Relaxed structures: Pnma GeS(001) on Pna21 MgSiN2(010)

2 cells of GeS(001) on 3 of MgSiN2(010), with [010] along [101]; the film is strained by +5.0% and −1.3% in the plane and −1.4% along its normal. The learned potential PET-MAD placed the film on the substrate, for up to three pairs of terminations. DFT then relaxed up to 6 Å on each side of the interface, with the rest of the substrate held and the rest of the film rigid, and the same atoms of each slab alone.

The strained slab of Pnma GeS(001) alone (40 Ge and 40 S atoms), relaxed in r2SCAN+rVV10:
80
Lattice="4.9739 5.2609 0 -9.9478 5.2609 0 0 0 35.84" pbc="T T F"
Ge -3.9 4.846 6.861
Ge -1.413 7.476 6.861
S -2.424 3.368 8.053
S 0.063 5.999 8.053
S -5.821 4.193 8.169
S -3.334 6.823 8.169
Ge -7.554 5.901 8.564
Ge -5.067 8.531 8.564
Ge -3.869 2.213 9.678
Ge -1.382 4.844 9.678
S 0.299 3.158 10.165
S 2.787 5.789 10.165
S -6.155 7.074 10.154
S -3.668 9.705 10.154
Ge -4.41 5.432 10.857
Ge -1.923 8.062 10.858
Ge -0.716 1.62 11.761
Ge 1.77 4.251 11.761
S -5.91 4.362 12.431
S -3.423 6.993 12.431
S -2.406 3.225 12.499
S 0.081 5.856 12.499
Ge -7.582 6.032 13.05
Ge -5.095 8.663 13.05
Ge -3.85 2.085 14.1
Ge -1.363 4.715 14.1
S -6.13 7.148 14.646
S -3.643 9.778 14.646
S 0.336 3.042 14.679
S 2.823 5.673 14.679
Ge -4.428 5.479 15.217
Ge -1.941 8.11 15.217
Ge -0.698 1.532 16.273
Ge 1.789 4.162 16.273
S -2.4 3.204 16.848
S -5.883 4.361 16.814
S 0.087 5.834 16.848
S -3.396 6.991 16.814
Ge -7.582 6.032 17.396
Ge -5.095 8.663 17.396
Ge -3.85 2.085 18.446
Ge -1.363 4.715 18.446
S 0.336 3.042 19.026
S 2.823 5.673 19.026
S -6.13 7.148 18.992
S -3.643 9.778 18.992
Ge -4.428 5.479 19.564
Ge -1.941 8.11 19.564
Ge -0.698 1.532 20.619
Ge 1.789 4.162 20.619
S -2.4 3.204 21.195
S -5.883 4.361 21.161
S 0.087 5.834 21.195
S -3.396 6.991 21.161
Ge -7.582 6.032 21.743
Ge -5.095 8.663 21.743
Ge -3.85 2.085 22.793
Ge -1.363 4.715 22.793
S -6.13 7.148 23.339
S -3.643 9.778 23.339
S 0.31 3.034 23.403
S 2.797 5.665 23.403
Ge -4.429 5.55 24.063
Ge -1.942 8.181 24.063
Ge -0.678 1.469 24.978
Ge 1.809 4.1 24.978
S -2.409 3.099 25.706
S -5.906 4.459 25.653
S 0.078 5.73 25.706
S -3.419 7.089 25.653
Ge -7.594 6.14 26.169
Ge -5.107 8.771 26.169
Ge -1.352 4.578 27.289
Ge 1.135 7.208 27.289
S 0.383 2.882 27.743
S 2.87 5.512 27.743
S -8.628 4.666 27.776
S -6.141 7.296 27.776
Ge -0.15 0.867 29.019
Ge 2.337 3.498 29.019

The interface (40 Ge, 36 Mg, 72 N, 40 S and 36 Si atoms), relaxed in r2SCAN+rVV10:
224
Lattice="4.9739 5.2609 0 -9.9478 5.2609 0 0 0 56" pbc="T T F"
N -4.306 2.891 7.237
N 0.668 2.891 7.237
N -4.306 8.152 7.237
Mg -5.025 4.757 7.393
Mg -0.051 4.757 7.393
Mg -5.025 10.018 7.393
Si -2.768 3.144 7.717
Si 2.206 3.144 7.717
N -7.038 4.677 7.659
N -2.064 4.677 7.659
N 2.91 4.677 7.659
Si -2.768 8.405 7.717
N -2.09 2.048 8.841
N -7.064 7.309 8.841
N -2.09 7.309 8.841
Mg -0.035 2.175 9.009
Si -7.532 5.628 9.026
Si -2.558 5.628 9.026
Si 2.416 5.628 9.026
Mg -5.009 7.436 9.009
Mg -0.035 7.436 9.009
N -9.258 5.516 9.212
N -4.284 5.516 9.212
N 0.69 5.516 9.212
N -6.772 5.019 10.465
N -1.798 5.019 10.465
N 3.176 5.019 10.465
Si -5.041 4.893 10.645
Si -0.067 4.893 10.645
Si -5.041 10.154 10.645
Mg -2.49 3.079 10.664
Mg 2.484 3.079 10.664
Mg -2.49 8.339 10.664
N -4.601 3.203 10.838
N 0.373 3.203 10.838
N -4.601 8.464 10.838
N 0.38 0.576 12.058
N -4.593 5.836 12.058
N 0.381 5.836 12.058
Si -0.065 2.261 12.255
Mg -7.463 5.702 12.272
Mg -2.489 5.702 12.272
Mg 2.485 5.702 12.272
Si -5.038 7.521 12.255
Si -0.065 7.521 12.255
N -1.793 2.373 12.448
N -6.767 7.634 12.448
N -1.793 7.634 12.448
N -4.28 2.888 13.68
N 0.694 2.888 13.68
N -4.28 8.148 13.68
Si -2.552 3 13.873
Si 2.422 3 13.873
Mg -4.976 4.82 13.856
Mg -0.003 4.82 13.856
Si -2.552 8.261 13.873
Mg -4.976 10.081 13.856
N -7.078 4.688 14.065
N -2.104 4.688 14.065
N 2.87 4.688 14.065
N -2.104 2.057 15.285
N -7.078 7.318 15.285
N -2.104 7.318 15.285
Mg -0.003 2.189 15.495
Si -7.525 5.631 15.478
Si -2.552 5.631 15.478
Si 2.422 5.631 15.478
Mg -4.976 7.45 15.495
Mg -0.003 7.45 15.495
N -9.254 5.518 15.67
N -4.28 5.518 15.67
N 0.694 5.518 15.67
N -6.767 5.004 16.903
N -1.793 5.004 16.903
N 3.181 5.004 16.903
Mg -2.489 3.072 17.078
Mg 2.484 3.072 17.078
Si -5.038 4.891 17.095
Si -0.065 4.891 17.095
Mg -2.489 8.332 17.078
Si -5.038 10.152 17.095
N -4.591 3.204 17.288
N 0.383 3.204 17.288
N -4.591 8.464 17.288
N 0.383 0.573 18.508
N -4.591 5.834 18.508
N 0.383 5.834 18.508
Si -0.065 2.261 18.7
Mg -7.463 5.702 18.717
Mg -2.489 5.702 18.717
Mg 2.485 5.702 18.717
Si -5.038 7.521 18.7
Si -0.065 7.521 18.7
N -1.793 2.373 18.893
N -6.767 7.634 18.893
N -1.793 7.634 18.893
N -4.28 2.888 20.125
N 0.694 2.888 20.125
N -4.28 8.148 20.125
Si -2.55 3.002 20.321
Si 2.424 2.995 20.324
Mg -4.979 4.82 20.299
Mg -0.009 4.817 20.295
Si -2.553 8.261 20.32
Mg -4.975 10.073 20.301
N -7.083 4.688 20.516
N -2.108 4.692 20.511
N 2.876 4.681 20.523
N -2.1 2.062 21.73
N -7.08 7.303 21.735
N -2.127 7.328 21.742
Mg -0.001 2.166 21.911
Si -7.517 5.613 21.947
Si -2.558 5.629 21.93
Si 2.416 5.641 21.925
Mg -4.988 7.438 21.944
Mg -0.008 7.469 21.921
N -9.253 5.479 22.139
N -4.288 5.513 22.113
N 0.685 5.538 22.085
N -6.762 4.967 23.362
N -1.798 5.008 23.353
N 3.165 5.031 23.374
Mg 2.525 3.056 23.541
Si -0.066 4.894 23.509
Mg -2.601 8.328 23.547
Mg -2.458 3.086 23.574
N 0.438 3.219 23.642
Si -5.032 4.906 23.56
Si -5.062 10.154 23.562
N -4.526 3.23 23.748
N -4.708 8.456 23.829
Si -0.301 7.398 24.827
N -4.59 5.845 24.946
N 0.376 5.853 24.89
N 0.516 0.568 24.956
Si -0.102 2.274 24.986
Mg 2.359 5.885 25.135
Mg -2.541 5.752 25.208
Si -5.151 7.43 25.182
N -1.714 2.398 25.331
Mg -7.297 5.436 25.331
N -1.844 7.652 25.282
N -6.873 7.503 25.41
Ge 1.694 2.784 26.537
Ge 4.384 5.066 26.549
S -4.364 8.27 27.121
S -6.305 5.057 27.701
S 0.319 1.197 28.131
S 2.442 3.876 28.314
Ge -1.573 2.809 28.399
Ge 0.702 5.517 28.572
Ge -5.591 6.848 29.091
Ge -2.852 9.397 29.185
S -3.788 5.355 29.862
S 2.221 6.694 30.038
S -1.269 7.786 29.954
S -0.349 4.027 30.162
Ge 1.451 2.434 30.686
Ge 3.936 5.038 30.693
Ge -4.815 3.823 31.469
Ge -2.387 6.364 31.581
S -6.543 5.39 32.213
S -0.05 1.299 32.273
S 2.452 3.944 32.281
S -4.046 8.022 32.263
Ge -1.755 2.942 32.814
Ge 0.732 5.572 32.814
Ge -7.971 4.255 33.864
Ge -5.484 6.886 33.864
S -0.304 4.058 34.41
S -3.785 5.213 34.443
S 2.183 6.688 34.41
S -1.298 7.843 34.443
Ge 1.399 2.389 34.981
Ge 3.886 5.019 34.981
Ge -4.819 3.702 36.036
Ge -2.332 6.333 36.036
S -0.056 1.27 36.578
S 2.431 3.901 36.578
S -6.521 5.374 36.612
S -4.034 8.004 36.612
Ge -1.755 2.942 37.16
Ge 0.732 5.572 37.16
Ge -7.971 4.255 38.211
Ge -5.484 6.886 38.211
S -0.304 4.058 38.757
S -3.785 5.213 38.79
S 2.183 6.688 38.757
S -1.298 7.843 38.79
Ge 1.399 2.389 39.328
Ge 3.886 5.019 39.328
Ge -4.819 3.702 40.383
Ge -2.332 6.333 40.383
S -0.056 1.27 40.925
S 2.431 3.901 40.925
S -6.521 5.374 40.959
S -4.034 8.004 40.959
Ge -1.755 2.942 41.507
Ge 0.732 5.572 41.507
Ge -7.971 4.255 42.557
Ge -5.484 6.886 42.557
S -0.304 4.058 43.103
S 2.183 6.688 43.103
S -3.811 5.205 43.167
S -1.324 7.835 43.167
Ge 1.397 2.46 43.827
Ge 3.884 5.09 43.827
Ge -4.799 3.64 44.742
Ge -2.312 6.27 44.742
S -0.08 1.368 45.417
S 2.407 3.998 45.417
S -6.53 5.269 45.47
S -4.043 7.9 45.47
Ge -1.767 3.05 45.933
Ge 0.72 5.68 45.933
Ge -5.474 6.748 47.053
Ge -2.987 9.378 47.053
S -2.801 1.575 47.541
S -0.314 4.206 47.541
S -3.738 5.052 47.507
S -1.251 7.682 47.507
Ge -4.271 3.038 48.783
Ge -1.784 5.668 48.783
